Relaxed structures: I41md NbAs(001) on P-4m2 AlGaAs2(001) [zincblende (100)]

5 cells of NbAs(001) on 4 of AlGaAs2(001), with [120] along [010]; the film is strained by +3.5% and +3.5% in the plane and −2.8% along its normal. The learned potential PET-MAD placed the film on the substrate, for up to three pairs of terminations. DFT then relaxed up to 6 Å on each side of the interface, with the rest of the substrate held and the rest of the film rigid, and the same atoms of each slab alone.

The interface (16 Al, 52 As, 16 Ga and 20 Nb atoms), relaxed in r2SCAN+rVV10:
104
Lattice="0 7.9918 0 -7.9918 0 0 0 0 44.8" pbc="T T F"
Ga 0 0 6.631
Ga -3.996 3.996 6.631
As -3.996 1.713 6.683
As -0.003 2.283 6.68
As 0 5.709 6.683
As -3.999 6.279 6.68
Al -5.995 1.995 8.175
Al -1.999 1.995 8.177
Al -5.995 5.99 8.177
Al -1.999 5.991 8.175
As -5.988 3.992 9.612
As -2.003 3.994 9.613
As -5.999 7.989 9.613
As -1.992 7.988 9.612
Ga -3.996 0 11.026
Ga 0 0 11.026
Ga -3.996 3.996 11.026
Ga 0 3.996 11.026
As -3.996 1.998 12.447
As 0 1.998 12.447
As -3.996 5.994 12.447
As 0 5.994 12.447
Al -5.994 1.998 13.862
Al -1.998 1.998 13.862
Al -5.994 5.994 13.862
Al -1.998 5.994 13.862
As -5.994 0 15.277
As -1.998 0 15.277
As -5.994 3.996 15.277
As -1.998 3.996 15.277
Ga -3.996 0 16.698
Ga 0 0 16.698
Ga -3.996 3.996 16.698
Ga 0 3.996 16.698
As -3.996 1.998 18.119
As 0 1.998 18.119
As -3.996 5.994 18.119
As 0 5.994 18.119
Al -5.994 1.998 19.534
Al -1.998 1.998 19.534
Al -5.994 5.994 19.534
Al -1.998 5.994 19.534
As -5.994 0 20.949
As -1.998 0 20.949
As -5.994 3.996 20.949
As -1.998 3.996 20.949
Ga -3.994 0.054 22.338
Ga -0.002 3.943 22.339
Ga -3.995 4.041 22.39
Ga -0.002 7.948 22.39
As -7.974 1.982 23.787
As -4.014 2.015 23.786
As -0.057 5.891 23.79
As -3.943 6.099 23.79
Al -5.996 5.995 25.084
Al -1.999 1.999 25.191
Al -5.993 1.998 25.286
Al -2 5.995 25.328
As -5.532 4.108 26.56
As -6.473 7.881 26.56
As -1.643 0.059 26.666
As -2.364 3.938 26.666
Ga -4.176 0.697 27.103
Ga -7.827 3.297 27.102
Nb -6 5.997 28.598
Nb -7.673 1.085 28.703
Nb -4.329 2.913 28.702
Nb -1.225 4.379 29.026
Nb -2.786 7.612 29.026
As -5.242 0.458 29.678
As -2.005 1.999 29.725
As -6.76 3.541 29.677
As -3.654 5.278 29.658
As -0.356 6.713 29.659
Nb -3.622 1.191 31.61
Nb -0.389 2.809 31.609
Nb -5.193 4.389 31.61
Nb -2.005 5.995 31.623
Nb -6.81 7.602 31.61
As -1.203 0.403 32.53
As -6.001 2 32.542
As -2.808 3.596 32.53
As -7.588 5.198 32.53
As -4.414 6.793 32.53
Nb -5.202 0.401 34.46
Nb -2.005 2 34.46
Nb -6.8 3.598 34.46
Nb -3.603 5.197 34.46
Nb -0.407 6.795 34.46
As -7.598 1.2 35.387
As -4.401 2.798 35.387
As -1.205 4.396 35.387
As -6 5.995 35.387
As -2.803 7.593 35.387
Nb -1.204 0.406 37.355
Nb -5.999 2.004 37.355
Nb -2.802 3.602 37.355
Nb -7.597 5.201 37.355
Nb -4.4 6.799 37.355
As -3.604 1.202 38.245
As -0.407 2.8 38.245
As -5.202 4.399 38.245
As -2.006 5.997 38.245
As -6.801 7.596 38.245

The strained slab of I41md NbAs(001) alone (20 As and 20 Nb atoms), relaxed in r2SCAN+rVV10:
40
Lattice="0 7.9918 0 -7.9918 0 0 0 0 22.4" pbc="T T F"
Nb -7.602 1.209 6.672
Nb -4.405 2.807 6.672
Nb -1.209 4.405 6.672
Nb -6.004 6.004 6.672
Nb -2.807 7.602 6.672
As -5.205 0.409 6.914
As -2.008 2.008 6.914
As -6.803 3.606 6.914
As -3.606 5.205 6.914
As -0.409 6.803 6.914
Nb -3.605 1.205 8.972
Nb -0.408 2.804 8.972
Nb -5.203 4.402 8.972
Nb -2.006 6 8.972
Nb -6.801 7.599 8.972
As -1.207 0.407 9.947
As -6.002 2.005 9.947
As -2.805 3.603 9.947
As -7.601 5.202 9.947
As -4.404 6.8 9.947
Nb -5.202 0.407 11.87
Nb -2.006 2.005 11.87
Nb -6.801 3.603 11.87
Nb -3.604 5.202 11.87
Nb -0.407 6.8 11.87
As -7.598 1.205 12.797
As -4.402 2.803 12.797
As -1.205 4.402 12.797
As -6 6 12.797
As -2.803 7.598 12.797
Nb -1.204 0.411 14.765
Nb -5.999 2.009 14.765
Nb -2.802 3.608 14.765
Nb -7.597 5.206 14.765
Nb -4.401 6.804 14.765
As -3.605 1.207 15.655
As -0.408 2.806 15.655
As -5.203 4.404 15.655
As -2.006 6.003 15.655
As -6.801 7.601 15.655
